Relaxed structures: Pm-3m YMg(100) on P21/c Ba2Bi2O5(100)

10 cells of YMg(100) on 3 of Ba2Bi2O5(100), with [010] along [010]; the film is strained by −0.8% and −4.2% in the plane and +3.5% along its normal. The learned potential PET-MAD placed the film on the substrate, for up to three pairs of terminations. DFT then relaxed up to 6 Å on each side of the interface, with the rest of the substrate held and the rest of the film rigid, and the same atoms of each slab alone.

The interface (36 Ba, 36 Bi, 40 Mg, 90 O and 40 Y atoms), relaxed in r2SCAN+rVV10:
242
Lattice="0 7.5427 0 -18.2099 0 0 0 0 50.4" pbc="T T F"
O -16.406 7.068 6.888
O -10.336 7.068 6.888
O -4.266 7.068 6.888
Bi -14.383 6.725 7.292
Bi -8.313 6.725 7.292
Bi -2.243 6.725 7.292
Bi -17.23 4.936 7.442
Bi -11.16 4.936 7.442
Bi -5.09 4.936 7.442
O -15.38 5.273 8.556
O -9.311 5.273 8.556
O -3.241 5.273 8.556
O -14.325 0.668 8.709
O -8.255 0.668 8.709
O -2.185 0.668 8.709
O -17.352 3.203 8.722
O -11.282 3.203 8.722
O -5.212 3.203 8.722
O -12.463 5.824 8.805
O -6.393 5.824 8.805
O -0.323 5.824 8.805
Ba -17.114 0.698 9.079
Ba -11.044 0.698 9.079
Ba -4.974 0.698 9.079
Ba -13.959 3.17 9.215
Ba -7.888 3.17 9.215
Ba -1.819 3.17 9.215
Ba -13.961 6.971 11.03
Ba -7.891 6.971 11.03
Ba -1.821 6.971 11.03
Ba -17.009 4.37 11.065
Ba -10.939 4.37 11.065
Ba -4.869 4.37 11.065
O -12.477 1.786 11.445
O -6.407 1.786 11.445
O -0.337 1.786 11.445
O -16.789 6.91 11.435
O -10.719 6.91 11.435
O -4.649 6.91 11.435
O -15.497 2.034 11.483
O -9.427 2.034 11.483
O -3.357 2.034 11.483
O -13.811 4.449 11.49
O -7.741 4.449 11.49
O -1.671 4.449 11.49
Bi -16.696 0.923 12.798
Bi -10.626 0.923 12.798
Bi -4.556 0.923 12.798
Bi -13.661 2.849 12.798
Bi -7.591 2.849 12.798
Bi -1.521 2.849 12.798
O -14.842 0 13.714
O -8.772 0 13.714
O -2.702 0 13.714
O -17.877 3.771 13.714
O -11.807 3.771 13.714
O -5.737 3.771 13.714
Bi -16.023 4.694 14.631
Bi -9.954 4.694 14.631
Bi -3.884 4.694 14.631
Bi -12.988 6.62 14.631
Bi -6.918 6.62 14.631
Bi -0.849 6.62 14.631
O -12.872 0.665 15.954
O -6.802 0.665 15.954
O -0.732 0.665 15.954
O -15.907 3.107 15.954
O -9.837 3.107 15.954
O -3.767 3.107 15.954
O -14.191 5.541 15.972
O -8.121 5.541 15.972
O -2.051 5.541 15.972
O -17.226 5.773 15.972
O -11.156 5.773 15.972
O -5.086 5.773 15.972
Ba -15.714 0.582 16.359
Ba -9.644 0.582 16.359
Ba -3.574 0.582 16.359
Ba -12.679 3.19 16.359
Ba -6.609 3.19 16.359
Ba -0.539 3.19 16.359
Ba -15.655 4.353 18.284
Ba -9.585 4.353 18.284
Ba -3.514 4.353 18.284
Ba -12.62 6.961 18.284
Ba -6.55 6.961 18.284
Ba -0.48 6.961 18.284
O -17.177 1.77 18.671
O -11.107 1.77 18.671
O -5.037 1.77 18.671
O -14.142 2.001 18.671
O -8.072 2.001 18.671
O -2.002 2.001 18.671
O -12.426 4.436 18.689
O -6.356 4.436 18.689
O -0.286 4.436 18.689
O -15.461 6.878 18.689
O -9.391 6.878 18.689
O -3.321 6.878 18.689
Bi -15.345 0.923 20.012
Bi -9.275 0.923 20.012
Bi -3.205 0.923 20.012
Bi -12.31 2.849 20.012
Bi -6.24 2.849 20.012
Bi -0.17 2.849 20.012
O -13.491 0 20.928
O -7.421 0 20.928
O -1.351 0 20.928
O -16.526 3.771 20.928
O -10.456 3.771 20.928
O -4.386 3.771 20.928
Bi -14.672 4.694 21.845
Bi -8.602 4.694 21.845
Bi -2.532 4.694 21.845
Bi -17.707 6.62 21.845
Bi -11.637 6.62 21.845
Bi -5.567 6.62 21.845
O -14.338 3.017 23.026
O -8.224 3.052 23.01
O -11.179 0.635 23.076
O -0.737 5.523 23.119
O -3.755 5.756 23.147
O -5.384 0.667 23.177
O -2.482 3.118 23.209
O -15.923 5.602 23.243
O -6.819 5.605 23.172
O -17.571 0.554 23.273
Ba -5.364 3.236 23.337
O -9.851 5.541 23.29
O -12.821 5.708 23.347
Ba -11.329 3.113 23.426
Ba -2.34 0.539 23.532
Ba -8.456 0.562 23.482
Ba -17.505 3.102 23.454
Ba -14.505 0.544 24.086
O -9.741 2.22 25.375
Ba -17.547 6.32 25.416
Ba -11.061 6.76 25.402
Ba -14.067 4.102 25.459
Ba -8.115 4.304 25.472
O -12.566 1.841 25.637
O -16.021 2.375 25.555
Ba -2.742 4.668 25.569
O -5.916 2.864 25.723
Ba -5.968 0.211 25.779
O -0.35 3.697 25.781
O -8.465 6.867 25.824
O -1.706 7.186 25.767
O -15.149 6.276 26.342
O -4.534 6.078 26.757
O -11.086 4.46 26.882
Bi -11.043 2.262 26.956
Bi -17.326 2.748 27.109
Bi -1.7 0.249 27.885
Bi -5.751 3.093 27.99
O -17.337 4.86 28.013
O -14.566 3.726 28.107
Bi -8.65 7.025 28.236
Y -15.343 5.71 28.31
O -2.587 4.488 28.575
Y -4.176 5.938 28.7
Bi -12.737 7.236 28.811
Y -10.892 4.833 28.982
Y -3.083 2.59 29.417
Y -0.67 5.116 29.416
Y -14.259 2.262 29.486
O -9.084 3.248 29.928
Y -7.443 4.818 29.945
Y -10.609 1.493 30.019
Y -17.93 1.41 30.094
Y -7.275 1.488 30.106
O -1.027 3.047 30.162
Mg -16.033 6.871 31.698
Mg -12.617 6.879 31.743
Mg -5.213 3.385 31.848
Mg -16.131 3.532 31.943
Mg -12.528 3.522 31.918
Mg -9.074 6.911 31.901
Mg -5.269 7.031 31.859
Mg -1.832 7.142 31.866
Mg -9.21 3.441 32.023
Mg -1.554 3.32 32.096
Y -14.414 1.426 33.853
Y -10.827 1.397 33.917
Y -3.527 1.434 33.929
Y -7.188 1.46 33.865
Y -7.125 5.188 33.909
Y -18.029 5.322 33.917
Y -17.992 1.397 33.966
Y -3.473 5.196 33.968
Y -14.4 5.223 34.062
Y -10.8 5.238 34.062
Mg -16.238 3.326 35.918
Mg -12.596 3.326 35.918
Mg -8.954 3.326 35.918
Mg -5.312 3.326 35.918
Mg -1.67 3.326 35.918
Mg -16.238 7.097 35.918
Mg -12.596 7.097 35.918
Mg -8.954 7.097 35.918
Mg -5.312 7.097 35.918
Mg -1.67 7.097 35.918
Y -18.059 1.44 37.884
Y -14.417 1.44 37.884
Y -10.775 1.44 37.884
Y -7.133 1.44 37.884
Y -3.491 1.44 37.884
Y -18.059 5.211 37.884
Y -14.417 5.211 37.884
Y -10.775 5.211 37.884
Y -7.133 5.211 37.884
Y -3.491 5.211 37.884
Mg -16.236 3.325 39.829
Mg -12.594 3.325 39.829
Mg -8.952 3.325 39.829
Mg -5.31 3.325 39.829
Mg -1.668 3.325 39.829
Mg -16.236 7.096 39.829
Mg -12.594 7.096 39.829
Mg -8.952 7.096 39.829
Mg -5.31 7.096 39.829
Mg -1.668 7.096 39.829
Y -18.06 1.439 41.8
Y -14.418 1.439 41.8
Y -10.776 1.439 41.8
Y -7.134 1.439 41.8
Y -3.492 1.439 41.8
Y -18.06 5.211 41.8
Y -14.418 5.211 41.8
Y -10.776 5.211 41.8
Y -7.134 5.211 41.8
Y -3.492 5.211 41.8
Mg -16.238 3.325 43.813
Mg -12.596 3.325 43.813
Mg -8.954 3.325 43.813
Mg -5.312 3.325 43.813
Mg -1.67 3.325 43.813
Mg -16.238 7.097 43.813
Mg -12.596 7.097 43.813
Mg -8.954 7.097 43.813
Mg -5.312 7.097 43.813
Mg -1.67 7.097 43.813

The strained slab of Pm-3m YMg(100) alone (40 Mg and 40 Y atoms), relaxed in r2SCAN+rVV10:
80
Lattice="0 7.5427 0 -18.2099 0 0 0 0 26.88" pbc="T T F"
Y -18.139 1.528 6.618
Y -14.499 1.528 6.617
Y -10.857 1.528 6.615
Y -7.213 1.528 6.614
Y -3.57 1.528 6.615
Y -18.14 5.3 6.615
Y -14.497 5.299 6.614
Y -10.854 5.3 6.616
Y -7.214 5.3 6.617
Y -3.572 5.299 6.615
Mg -16.318 3.416 8.484
Mg -12.677 3.414 8.484
Mg -9.034 3.411 8.482
Mg -5.392 3.412 8.483
Mg -1.751 3.415 8.484
Mg -16.318 7.183 8.484
Mg -12.677 7.184 8.484
Mg -9.034 7.187 8.482
Mg -5.392 7.186 8.483
Mg -1.751 7.184 8.484
Y -18.139 1.527 10.424
Y -14.498 1.528 10.425
Y -10.855 1.527 10.425
Y -7.213 1.527 10.425
Y -3.571 1.528 10.426
Y -18.139 5.299 10.426
Y -14.497 5.299 10.427
Y -10.854 5.299 10.425
Y -7.213 5.299 10.424
Y -3.572 5.299 10.426
Mg -16.318 3.413 12.398
Mg -12.676 3.413 12.398
Mg -9.034 3.413 12.398
Mg -5.392 3.413 12.398
Mg -1.75 3.413 12.398
Mg -16.318 7.184 12.398
Mg -12.676 7.184 12.398
Mg -9.034 7.184 12.398
Mg -5.392 7.184 12.398
Mg -1.75 7.184 12.398
Y -18.139 1.527 14.365
Y -14.497 1.527 14.365
Y -10.855 1.527 14.365
Y -7.213 1.527 14.365
Y -3.571 1.527 14.365
Y -18.139 5.298 14.365
Y -14.497 5.298 14.365
Y -10.855 5.298 14.365
Y -7.213 5.298 14.365
Y -3.571 5.298 14.365
Mg -16.316 3.412 16.31
Mg -12.674 3.412 16.31
Mg -9.032 3.412 16.31
Mg -5.39 3.412 16.31
Mg -1.748 3.412 16.31
Mg -16.316 7.184 16.31
Mg -12.674 7.184 16.31
Mg -9.032 7.184 16.31
Mg -5.39 7.184 16.31
Mg -1.748 7.184 16.31
Y -18.14 1.526 18.281
Y -14.498 1.526 18.281
Y -10.856 1.526 18.281
Y -7.214 1.526 18.281
Y -3.572 1.526 18.281
Y -18.14 5.298 18.281
Y -14.498 5.298 18.281
Y -10.856 5.298 18.281
Y -7.214 5.298 18.281
Y -3.572 5.298 18.281
Mg -16.317 3.412 20.293
Mg -12.676 3.412 20.293
Mg -9.034 3.412 20.293
Mg -5.391 3.412 20.293
Mg -1.75 3.412 20.293
Mg -16.317 7.184 20.293
Mg -12.676 7.184 20.293
Mg -9.034 7.184 20.293
Mg -5.391 7.184 20.293
Mg -1.75 7.184 20.293
